Relaxed surfaces of Ni7BiNa (P4/nmm)

Miller indices refer to the conventional cell with roughly a = 3.5 Å, c = 21.7 Å. A slab's termination, or an adsorbate's site, needn't be the most stable one. Unless it was free, the lattice is the bulk crystal's, which may come from another functional.

A (001) slab (2 Bi, 2 Na and 14 Ni atoms, net moment 9 μB), relaxed in r2SCAN+rVV10:
18
Lattice="3.4856 0 0 0 3.4856 0 0 0 33.8991" pbc="T T F"
Na 2.614 2.614 7.461
Bi 0.871 0.871 9.781
Ni 2.614 0.871 11.795
Ni 0.871 2.614 11.795
Ni 0.871 0.871 13.5
Ni 2.614 2.614 13.515
Ni 2.614 0.871 15.224
Ni 0.871 2.614 15.224
Ni 2.614 2.614 16.947
Ni 0.871 0.871 16.952
Ni 2.614 0.871 18.675
Ni 0.871 2.614 18.675
Ni 0.871 0.871 20.384
Ni 2.614 2.614 20.399
Ni 2.614 0.871 22.105
Ni 0.871 2.614 22.105
Bi 2.614 2.614 24.118
Na 0.871 0.871 26.438

A (111) slab (10 Bi, 10 Na and 70 Ni atoms, net moment 50.1 μB), relaxed in r2SCAN+rVV10 with the first 34 atoms held:
90
Lattice="4.9293 0 0 2.4647 22.2144 0 0 0 26.7346" pbc="T T F"
Ni 2.465 2.726 11.299
Ni 4.929 2.746 11.301
Ni 3.697 16.271 11.571
Ni 6.162 16.271 11.571
Bi 4.929 6.433 11.712
Na 2.465 8.797 11.976
Ni 3.697 19.679 11.951
Ni 6.162 19.679 11.951
Ni 1.232 0.894 12.334
Ni 3.697 0.894 12.334
Na 4.929 11.777 12.309
Bi 2.465 14.14 12.573
Ni 1.232 4.303 12.715
Ni 3.697 4.303 12.715
Ni 2.465 17.828 12.984
Ni 4.929 17.847 12.987
Ni 2.465 21.261 13.368
Ni 4.929 21.253 13.367
Ni 4.929 2.453 13.748
Ni 2.465 2.473 13.75
Ni 3.697 15.997 14.02
Ni 6.162 15.997 14.02
Bi 2.465 6.16 14.162
Na 4.929 8.524 14.426
Ni 3.697 19.406 14.401
Ni 6.162 19.406 14.401
Ni 1.232 0.621 14.783
Ni 3.697 0.621 14.783
Na 2.465 11.503 14.758
Bi 4.929 13.867 15.022
Ni 1.232 4.03 15.164
Ni 3.697 4.03 15.164
Ni 2.465 17.574 15.436
Ni 4.929 17.554 15.434
Na 4.929 15.092 6.559
Bi 2.465 16.743 6.602
Ni 1.143 3.567 6.892
Ni 3.786 3.567 6.892
Ni 1.223 1.337 7.527
Ni 3.706 1.337 7.527
Bi 2.465 5.515 7.99
Ni 4.929 18.482 8.131
Ni 2.465 18.609 8.21
Na 2.465 13.836 8.499
Ni 2.465 21.738 8.481
Ni 4.929 21.756 8.494
Na 4.929 7.167 8.666
Ni 2.465 2.947 8.879
Ni 4.929 3.002 8.86
Ni 3.675 16.602 9.042
Ni 6.184 16.602 9.042
Ni 3.72 19.992 9.555
Ni 6.138 19.992 9.555
Ni 1.227 1.116 9.906
Ni 3.702 1.116 9.906
Bi 4.929 14.469 10.096
Ni 1.24 4.565 10.239
Ni 3.69 4.565 10.239
Ni 2.465 18.112 10.545
Ni 4.929 18.095 10.521
Ni 2.465 21.516 10.959
Ni 4.929 21.53 10.972
Ni 2.465 20.984 15.763
Ni 4.929 20.998 15.776
Ni 2.465 2.189 16.19
Ni 4.929 2.206 16.213
Ni 3.69 15.735 16.496
Ni 6.169 15.735 16.496
Bi 4.929 5.831 16.639
Ni 3.702 19.184 16.829
Ni 6.156 19.184 16.829
Ni 1.209 0.308 17.18
Ni 3.72 0.308 17.18
Ni 1.254 3.699 17.693
Ni 3.675 3.699 17.693
Ni 4.929 17.299 17.874
Ni 2.465 17.354 17.855
Na 4.929 13.133 18.068
Na 2.465 6.465 18.236
Ni 2.465 20.759 18.24
Ni 4.929 20.777 18.254
Ni 2.465 1.691 18.525
Ni 4.929 1.818 18.604
Bi 2.465 14.786 18.744
Ni 3.706 18.963 19.208
Ni 6.153 18.963 19.208
Ni 3.786 16.734 19.843
Ni 6.072 16.734 19.843
Bi 2.465 3.557 20.132
Na 4.929 5.208 20.176

A (101) slab (6 Bi, 6 Na and 42 Ni atoms, net moment 28.2 μB), relaxed in r2SCAN+rVV10 with the first 20 atoms held:
54
Lattice="3.4856 0 0 0 22.3507 0 0 0 24.8791" pbc="T T F"
Ni 0.871 19.695 10.583
Ni 2.614 21.403 10.853
Ni 0.871 0.753 11.121
Na 0.871 11.705 11.086
Ni 2.614 2.438 11.387
Ni 0.871 4.141 11.656
Ni 2.614 16.036 11.77
Ni 0.871 17.738 12.039
Na 2.614 8.472 12.34
Ni 2.614 19.424 12.305
Ni 0.871 21.124 12.573
Ni 2.614 0.481 12.843
Ni 0.871 2.186 13.112
Bi 2.614 13.782 13.178
Ni 2.614 3.869 13.378
Ni 0.871 15.764 13.491
Bi 0.871 5.851 13.691
Ni 2.614 17.447 13.757
Ni 0.871 19.152 14.026
Ni 2.614 20.86 14.296
Ni 2.614 21.966 7.525
Na 0.871 12.359 7.649
Ni 0.871 1.25 7.776
Ni 2.614 2.854 7.999
Ni 0.871 4.43 8.13
Ni 2.614 16.806 8.315
Na 2.614 8.944 8.733
Ni 0.871 18.35 8.652
Ni 2.614 19.967 8.864
Ni 0.871 21.607 9.104
Ni 2.614 0.966 9.42
Bi 2.614 14.446 9.546
Ni 0.871 2.709 9.7
Ni 2.614 4.373 9.868
Bi 0.871 6.334 9.987
Ni 0.871 16.359 9.992
Ni 2.614 18.007 10.315
Ni 0.871 0.185 14.538
Ni 2.614 1.872 14.817
Ni 0.871 3.553 15.151
Ni 2.614 15.496 15.247
Ni 0.871 17.228 15.457
Ni 2.614 18.954 15.747
Na 0.871 12.991 15.864
Ni 0.871 20.606 15.994
Ni 2.614 22.252 16.216
Ni 0.871 1.517 16.491
Na 2.614 5.737 16.495
Ni 2.614 3.119 16.783
Ni 0.871 15.411 16.923
Ni 2.614 17.033 17.126
Ni 0.871 18.646 17.344
Bi 0.871 3.122 18.628
Bi 2.614 14.888 18.694

A (103) slab (8 Bi, 8 Na and 56 Ni atoms, net moment 38.1 μB), relaxed in r2SCAN+rVV10 with the first 42 atoms held:
72
Lattice="3.4856 0 0 0 24.4284 0 0 0 30.2586" pbc="T T F"
Na 0.871 7.974 11.833
Ni 2.614 24.238 11.823
Ni 0.871 20.393 11.93
Ni 2.614 16.528 12.028
Na 2.614 4.518 12.125
Ni 0.871 12.682 12.135
Bi 0.871 1.623 12.682
Ni 2.614 21.934 12.66
Ni 0.871 18.084 12.765
Ni 2.614 14.223 12.865
Ni 0.871 23.492 13.398
Ni 2.614 19.647 13.505
Ni 0.871 15.782 13.603
Ni 2.614 11.936 13.71
Ni 0.871 21.206 14.244
Ni 2.614 17.345 14.343
Bi 2.614 9.377 14.426
Ni 0.871 13.494 14.448
Na 0.871 6.482 14.983
Ni 2.614 22.746 14.973
Ni 0.871 18.901 15.08
Ni 2.614 15.036 15.178
Na 2.614 3.026 15.275
Ni 0.871 11.19 15.285
Bi 0.871 0.131 15.832
Ni 2.614 20.442 15.811
Ni 0.871 16.592 15.915
Ni 2.614 12.731 16.015
Ni 0.871 22 16.548
Ni 2.614 18.155 16.655
Ni 0.871 14.29 16.753
Ni 2.614 10.444 16.86
Ni 0.871 19.714 17.394
Ni 2.614 15.853 17.494
Bi 2.614 7.885 17.577
Ni 0.871 12.002 17.598
Na 0.871 4.99 18.134
Ni 2.614 21.254 18.124
Ni 0.871 17.409 18.23
Ni 2.614 13.544 18.328
Na 2.614 1.534 18.425
Ni 0.871 9.698 18.435
Ni 2.614 15.39 7.431
Bi 2.614 12.814 7.753
Ni 0.871 16.686 8.25
Na 0.871 10.31 8.623
Ni 0.871 14.366 8.904
Ni 2.614 18.107 8.956
Ni 2.614 15.802 9.731
Ni 0.871 19.601 9.683
Ni 2.614 21.13 10.419
Ni 2.614 13.446 10.459
Ni 0.871 17.336 10.503
Ni 2.614 18.864 11.206
Ni 0.871 22.661 11.159
Bi 2.614 10.905 11.257
Ni 0.871 14.987 11.285
Ni 2.614 18.95 18.973
Bi 0.871 23.032 19.002
Ni 2.614 11.276 19.099
Ni 0.871 15.072 19.052
Ni 0.871 12.807 19.84
Ni 2.614 16.601 19.756
Ni 0.871 20.491 19.8
Ni 0.871 18.135 20.527
Ni 2.614 14.336 20.576
Ni 0.871 15.83 21.302
Ni 2.614 19.571 21.354
Na 2.614 23.627 21.636
Ni 2.614 17.251 22.009
Bi 0.871 21.123 22.506
Ni 0.871 18.547 22.828

A (112) slab (10 Bi, 10 Na and 70 Ni atoms, net moment 49.2 μB), relaxed in r2SCAN+rVV10 with the first 36 atoms held:
90
Lattice="4.9293 0 0 0 22.6209 0 0 0 26.5998" pbc="T T F"
Ni 1.232 0.073 11.473
Ni 3.697 0.073 11.473
Bi 0 5.647 11.455
Ni 0 17.373 11.548
Ni 2.465 17.392 11.553
Na 2.465 7.968 11.974
Ni 1.232 3.42 12.221
Ni 3.697 3.42 12.221
Ni 0 20.745 12.301
Ni 2.465 20.737 12.299
Ni 1.232 15.441 12.38
Ni 3.697 15.441 12.38
Na 0 10.894 12.627
Ni 0 1.469 13.048
Ni 2.465 1.488 13.052
Bi 2.465 13.215 13.145
Ni 1.232 18.789 13.127
Ni 3.697 18.789 13.127
Bi 2.465 5.109 13.861
Ni 1.232 22.156 13.879
Ni 3.697 22.156 13.879
Ni 2.465 16.836 13.954
Ni 0 16.855 13.958
Na 0 7.431 14.379
Ni 1.232 2.883 14.626
Ni 3.697 2.883 14.626
Ni 0 20.2 14.705
Ni 2.465 20.208 14.706
Ni 1.232 14.904 14.785
Ni 3.697 14.904 14.785
Na 2.465 10.357 15.032
Ni 2.465 0.932 15.453
Ni 0 0.951 15.458
Ni 1.232 18.252 15.532
Ni 3.697 18.252 15.532
Bi 0 12.678 15.551
Ni 1.146 17.986 7.081
Ni 3.784 17.986 7.081
Ni 1.197 4.334 7.485
Ni 3.732 4.334 7.485
Na 0 14.05 7.485
Bi 2.465 15.802 7.53
Ni 0 21.854 7.582
Ni 2.465 21.851 7.59
Ni 0 2.462 8.25
Ni 2.465 2.481 8.252
Ni 1.229 19.948 8.322
Ni 3.701 19.948 8.322
Bi 2.465 6.151 8.82
Na 0 8.235 9.045
Ni 1.235 0.599 9.092
Ni 3.694 0.599 9.092
Ni 0 17.96 9.135
Ni 2.465 18.011 9.162
Ni 1.235 3.959 9.803
Ni 3.695 3.959 9.803
Ni 1.245 16.02 9.938
Ni 3.685 16.02 9.938
Ni 0 21.267 9.928
Ni 2.465 21.272 9.938
Na 2.465 11.79 9.962
Ni 0 2.021 10.66
Ni 2.465 2.007 10.654
Bi 0 13.81 10.66
Ni 1.231 19.325 10.757
Ni 3.698 19.325 10.757
Ni 1.221 21.609 16.24
Ni 3.709 21.609 16.24
Bi 0 4.502 16.327
Ni 0 16.291 16.372
Ni 2.465 16.316 16.358
Ni 1.241 2.282 17.074
Ni 3.688 2.282 17.074
Na 2.465 6.359 17.053
Ni 0 19.667 17.098
Ni 2.465 19.651 17.095
Ni 1.246 14.339 17.218
Ni 3.684 14.339 17.218
Ni 2.465 0.251 17.828
Ni 0 0.344 17.904
Ni 1.211 17.768 17.922
Ni 3.718 17.768 17.922
Na 0 11.886 18.623
Ni 1.217 21.011 18.604
Ni 3.713 21.011 18.604
Ni 0 15.814 18.689
Ni 2.465 15.959 18.664
Bi 2.465 2.121 19.438
Na 0 3.94 19.459
Bi 2.465 13.621 19.483

A (102) slab (8 Bi, 8 Na and 56 Ni atoms, net moment 37.6 μB), relaxed in r2SCAN+rVV10 with the first 36 atoms held:
72
Lattice="3.4856 0 0 0 23.1517 0 0 0 29.5578" pbc="T T F"
Ni 2.614 0.386 11.657
Bi 2.614 12.387 11.792
Ni 2.614 18.096 11.767
Ni 0.871 2.03 12.176
Ni 0.871 19.737 12.285
Ni 0.871 14.3 12.396
Na 0.871 9.594 12.737
Ni 2.614 21.386 12.806
Ni 2.614 15.925 12.909
Ni 0.871 23.032 13.325
Ni 0.871 17.571 13.428
Na 2.614 6.211 13.497
Ni 2.614 1.505 13.838
Ni 2.614 19.22 13.949
Ni 2.614 13.775 14.058
Bi 0.871 3.418 14.442
Ni 0.871 20.861 14.467
Ni 0.871 15.419 14.577
Ni 2.614 22.488 14.981
Bi 2.614 11.338 15.115
Ni 2.614 17.046 15.09
Ni 0.871 0.98 15.5
Ni 0.871 18.688 15.609
Ni 0.871 13.251 15.719
Na 0.871 8.545 16.061
Ni 2.614 20.337 16.129
Ni 2.614 14.876 16.233
Ni 0.871 21.982 16.649
Na 2.614 5.161 16.82
Ni 0.871 16.521 16.752
Ni 2.614 0.455 17.162
Ni 2.614 18.17 17.273
Ni 2.614 12.726 17.381
Bi 0.871 2.369 17.766
Ni 0.871 19.812 17.791
Ni 0.871 14.37 17.9
Ni 2.614 16.185 7.428
Ni 0.871 17.641 8.02
Bi 2.614 13.667 8.238
Ni 2.614 19.189 8.512
Ni 0.871 15.449 9.015
Ni 0.871 20.794 9.026
Na 0.871 10.977 9.278
Ni 2.614 22.413 9.542
Ni 2.614 17.023 9.602
Ni 0.871 0.865 10.06
Na 2.614 7.114 10.059
Ni 0.871 18.667 10.14
Ni 2.614 2.456 10.503
Ni 2.614 20.284 10.632
Ni 2.614 14.813 10.691
Bi 0.871 4.351 10.833
Ni 0.871 21.908 11.147
Ni 0.871 16.465 11.252
Ni 2.614 21.443 18.305
Ni 2.614 15.999 18.41
Bi 2.614 10.404 18.724
Ni 0.871 17.623 18.926
Ni 0.871 23.094 18.867
Ni 0.871 12.3 19.054
Ni 2.614 19.24 19.418
Na 0.871 7.641 19.499
Ni 2.614 13.891 19.498
Ni 0.871 15.495 20.016
Ni 0.871 20.884 19.956
Na 2.614 3.778 20.279
Ni 2.614 17.113 20.531
Ni 2.614 22.458 20.543
Ni 0.871 18.718 21.046
Bi 0.871 1.089 21.32
Ni 2.614 20.267 21.538
Ni 0.871 21.723 22.13

A (110) slab (10 Bi, 10 Na and 70 Ni atoms, net moment 49.8 μB), relaxed in r2SCAN+rVV10 with the first 36 atoms held:
90
Lattice="4.9293 0 0 0 22.0773 0 0 0 25.911" pbc="T T F"
Ni 2.465 0.004 11.107
Ni 2.465 3.431 11.107
Ni 0 3.451 11.107
Bi 0 7.161 11.107
Na 2.465 9.54 11.107
Na 0 12.538 11.107
Bi 2.465 14.916 11.107
Ni 0 18.646 11.107
Ni 2.465 18.626 11.107
Ni 0 22.073 11.107
Ni 1.232 1.725 12.339
Ni 3.697 1.725 12.339
Ni 1.232 5.155 12.339
Ni 3.697 5.155 12.339
Ni 1.232 16.922 12.339
Ni 3.697 16.922 12.339
Ni 1.232 20.352 12.339
Ni 3.697 20.352 12.339
Ni 0 0.004 13.572
Ni 0 3.431 13.572
Ni 2.465 3.451 13.572
Bi 2.465 7.161 13.572
Na 0 9.54 13.572
Na 2.465 12.538 13.572
Bi 0 14.916 13.572
Ni 0 18.626 13.572
Ni 2.465 18.646 13.572
Ni 2.465 22.073 13.572
Ni 1.232 1.725 14.804
Ni 3.697 1.725 14.804
Ni 1.232 5.155 14.804
Ni 3.697 5.155 14.804
Ni 1.232 16.922 14.804
Ni 3.697 16.922 14.804
Ni 1.232 20.352 14.804
Ni 3.697 20.352 14.804
Ni 1.143 3.796 6.629
Ni 3.786 3.796 6.629
Ni 1.322 18.281 6.629
Ni 3.608 18.281 6.629
Ni 1.227 1.64 7.469
Ni 3.703 1.64 7.469
Bi 2.465 5.851 7.519
Bi 0 16.226 7.519
Ni 1.238 20.437 7.469
Ni 3.691 20.437 7.469
Na 0 7.57 7.993
Na 2.465 14.507 7.993
Ni 0 3.429 8.643
Ni 2.465 18.648 8.643
Ni 0 0.005 8.653
Ni 2.465 3.382 8.665
Ni 0 18.696 8.665
Ni 2.465 22.072 8.653
Ni 1.239 5.139 9.849
Ni 3.69 5.139 9.849
Ni 1.225 16.938 9.849
Ni 3.704 16.938 9.849
Ni 1.229 1.707 9.907
Ni 3.7 1.707 9.907
Ni 1.236 20.371 9.907
Ni 3.694 20.371 9.907
Ni 2.465 0.009 15.975
Ni 2.465 3.423 16.033
Ni 0 18.655 16.033
Ni 0 22.068 15.975
Ni 0 3.441 16.06
Bi 0 7.114 16.096
Bi 2.465 14.963 16.096
Ni 2.465 18.636 16.06
Na 2.465 9.21 16.404
Na 0 12.867 16.404
Ni 1.213 1.666 17.251
Ni 3.717 1.666 17.251
Ni 1.255 5.114 17.332
Ni 3.675 5.114 17.332
Ni 1.21 16.963 17.332
Ni 3.719 16.963 17.332
Ni 1.252 20.412 17.251
Ni 3.677 20.412 17.251
Ni 2.465 0.026 18.417
Ni 2.465 3.228 18.412
Ni 0 18.849 18.412
Ni 0 22.051 18.417
Ni 0 3.363 18.468
Ni 2.465 18.715 18.468
Na 0 7.131 19.288
Na 2.465 14.946 19.288
Bi 2.465 5.304 19.73
Bi 0 16.773 19.73

A (112) slab (10 Bi, 10 Na and 70 Ni atoms, net moment 49.5 μB), relaxed in r2SCAN+rVV10 with the first 36 atoms held:
90
Lattice="4.9293 0 0 0 22.6209 0 0 0 26.8488" pbc="T T F"
Ni 1.232 0.61 11.395
Ni 3.697 0.61 11.395
Bi 2.465 6.184 11.377
Ni 0 17.929 11.474
Ni 2.465 17.91 11.47
Na 0 8.505 11.895
Ni 1.232 3.957 12.142
Ni 3.697 3.957 12.142
Ni 0 21.274 12.221
Ni 2.465 21.282 12.223
Ni 1.232 15.978 12.301
Ni 3.697 15.978 12.301
Na 2.465 11.431 12.548
Ni 0 2.025 12.974
Ni 2.465 2.006 12.969
Ni 1.232 19.326 13.048
Ni 3.697 19.326 13.048
Bi 0 13.752 13.067
Ni 1.232 0.073 13.8
Ni 3.697 0.073 13.8
Bi 0 5.647 13.782
Ni 0 17.373 13.875
Ni 2.465 17.392 13.879
Na 2.465 7.968 14.3
Ni 1.232 3.42 14.548
Ni 3.697 3.42 14.548
Ni 0 20.745 14.628
Ni 2.465 20.737 14.626
Ni 1.232 15.441 14.706
Ni 3.697 15.441 14.706
Na 0 10.894 14.954
Ni 0 1.469 15.375
Ni 2.465 1.488 15.379
Bi 2.465 13.215 15.472
Ni 1.232 18.789 15.454
Ni 3.697 18.789 15.454
Ni 1.323 18.58 7.003
Ni 3.606 18.58 7.003
Bi 0 5.182 7.416
Na 2.465 14.688 7.413
Bi 0 16.39 7.424
Ni 0 22.416 7.563
Ni 0 2.849 8.221
Ni 2.465 3.02 8.214
Na 2.465 6.932 8.287
Ni 1.238 20.514 8.274
Ni 3.692 20.514 8.274
Ni 1.274 1.079 9.02
Ni 3.655 1.079 9.02
Ni 2.465 18.515 9.052
Ni 0 18.562 9.083
Ni 1.216 4.489 9.695
Ni 3.713 4.489 9.695
Ni 2.465 21.795 9.839
Na 0 12.489 9.861
Ni 1.219 16.571 9.855
Ni 3.711 16.571 9.855
Ni 0 21.813 9.856
Ni 0 2.543 10.571
Ni 2.465 2.567 10.554
Bi 2.465 14.351 10.577
Ni 1.236 19.865 10.684
Ni 3.694 19.865 10.684
Ni 1.236 22.154 16.165
Ni 3.694 22.154 16.165
Bi 2.465 5.047 16.272
Ni 2.465 16.831 16.295
Ni 0 16.855 16.278
Ni 1.219 2.827 16.994
Ni 3.711 2.827 16.994
Na 0 6.91 16.988
Ni 0 20.207 16.993
Ni 2.465 20.225 17.01
Ni 1.216 14.909 17.154
Ni 3.713 14.909 17.154
Ni 0 0.836 17.766
Ni 2.465 0.884 17.797
Ni 1.274 18.32 17.829
Ni 3.655 18.32 17.829
Na 2.465 12.466 18.562
Ni 2.465 16.378 18.635
Ni 0 16.55 18.627
Ni 1.238 21.505 18.575
Ni 3.692 21.505 18.575
Ni 0 19.603 19.286
Bi 0 3.009 19.425
Na 2.465 4.71 19.436
Bi 0 14.216 19.433
Ni 1.323 0.818 19.846
Ni 3.606 0.818 19.846

A (101) slab (6 Bi, 6 Na and 42 Ni atoms, net moment 28 μB), relaxed in r2SCAN+rVV10 with the first 20 atoms held:
54
Lattice="3.4856 0 0 0 22.3507 0 0 0 25.0351" pbc="T T F"
Ni 0.871 4.141 10.739
Ni 2.614 16.036 10.853
Ni 0.871 17.738 11.122
Na 2.614 8.472 11.423
Ni 2.614 19.424 11.388
Ni 0.871 21.124 11.656
Ni 2.614 0.481 11.926
Ni 0.871 2.186 12.195
Bi 2.614 13.782 12.262
Ni 2.614 3.869 12.461
Ni 0.871 15.764 12.574
Bi 0.871 5.851 12.774
Ni 2.614 17.447 12.84
Ni 0.871 19.152 13.109
Ni 2.614 20.86 13.379
Ni 0.871 0.209 13.647
Na 0.871 11.161 13.612
Ni 2.614 1.894 13.913
Ni 0.871 3.597 14.182
Ni 2.614 15.492 14.296
Ni 2.614 16.865 7.402
Ni 0.871 18.4 7.758
Na 2.614 8.771 7.995
Ni 2.614 20.012 8.009
Ni 0.871 21.682 8.278
Ni 2.614 1.01 8.551
Bi 2.614 14.509 8.613
Ni 0.871 2.669 8.825
Ni 2.614 4.3 9.019
Bi 0.871 6.222 9.059
Ni 0.871 16.387 9.085
Ni 2.614 18.038 9.409
Ni 0.871 19.744 9.693
Na 0.871 11.9 9.901
Ni 2.614 21.416 9.942
Ni 0.871 0.746 10.211
Ni 2.614 2.433 10.479
Ni 0.871 17.2 14.556
Ni 2.614 18.887 14.824
Na 2.614 7.733 15.134
Ni 0.871 20.567 15.093
Ni 2.614 22.239 15.342
Ni 0.871 1.595 15.626
Ni 2.614 3.245 15.95
Bi 2.614 13.411 15.976
Ni 0.871 15.332 16.016
Ni 2.614 16.964 16.21
Bi 0.871 5.124 16.422
Ni 0.871 18.623 16.485
Ni 2.614 20.302 16.757
Na 0.871 10.862 17.04
Ni 0.871 21.972 17.026
Ni 2.614 1.233 17.277
Ni 0.871 2.768 17.633

A (100) slab (6 Bi, 6 Na and 42 Ni atoms, net moment 27.8 μB), relaxed in r2SCAN+rVV10 with the first 27 atoms held:
54
Lattice="3.4856 0 0 0 22.0773 0 0 0 25.2767" pbc="T T F"
Ni 0.871 1.725 10.896
Ni 2.614 3.451 10.896
Ni 0.871 5.155 10.896
Bi 2.614 7.161 10.896
Na 2.614 12.538 10.896
Ni 0.871 16.922 10.896
Ni 2.614 18.646 10.896
Ni 0.871 20.352 10.896
Ni 2.614 22.073 10.896
Ni 0.871 0.004 12.638
Ni 2.614 1.725 12.638
Ni 0.871 3.431 12.638
Ni 2.614 5.155 12.638
Na 0.871 9.54 12.638
Bi 0.871 14.916 12.638
Ni 2.614 16.922 12.638
Ni 0.871 18.626 12.638
Ni 2.614 20.352 12.638
Ni 0.871 1.725 14.381
Ni 2.614 3.451 14.381
Ni 0.871 5.155 14.381
Bi 2.614 7.161 14.381
Na 2.614 12.538 14.381
Ni 0.871 16.922 14.381
Ni 2.614 18.646 14.381
Ni 0.871 20.352 14.381
Ni 2.614 22.073 14.381
Bi 2.614 5.233 5.6
Ni 0.871 4.958 7.424
Ni 0.871 17.152 7.389
Ni 0.871 1.674 7.477
Ni 2.614 3.323 7.458
Ni 2.614 18.739 7.483
Ni 0.871 20.381 7.469
Ni 2.614 22.075 7.476
Na 0.871 7.513 8.095
Bi 0.871 15.013 8.994
Ni 2.614 5.124 9.101
Ni 2.614 16.961 9.109
Ni 0.871 0.003 9.159
Ni 2.614 1.697 9.173
Ni 0.871 3.409 9.164
Ni 0.871 18.657 9.161
Ni 2.614 20.39 9.173
Ni 0.871 3.409 16.043
Ni 0.871 18.672 16.047
Ni 0.871 0.002 16.052
Ni 2.614 1.717 16.06
Ni 2.614 5.046 16.078
Ni 2.614 17.024 16.108
Ni 2.614 20.367 16.055
Na 0.871 9.319 16.318
Bi 0.871 15.123 16.375
Na 2.614 12.698 17.748
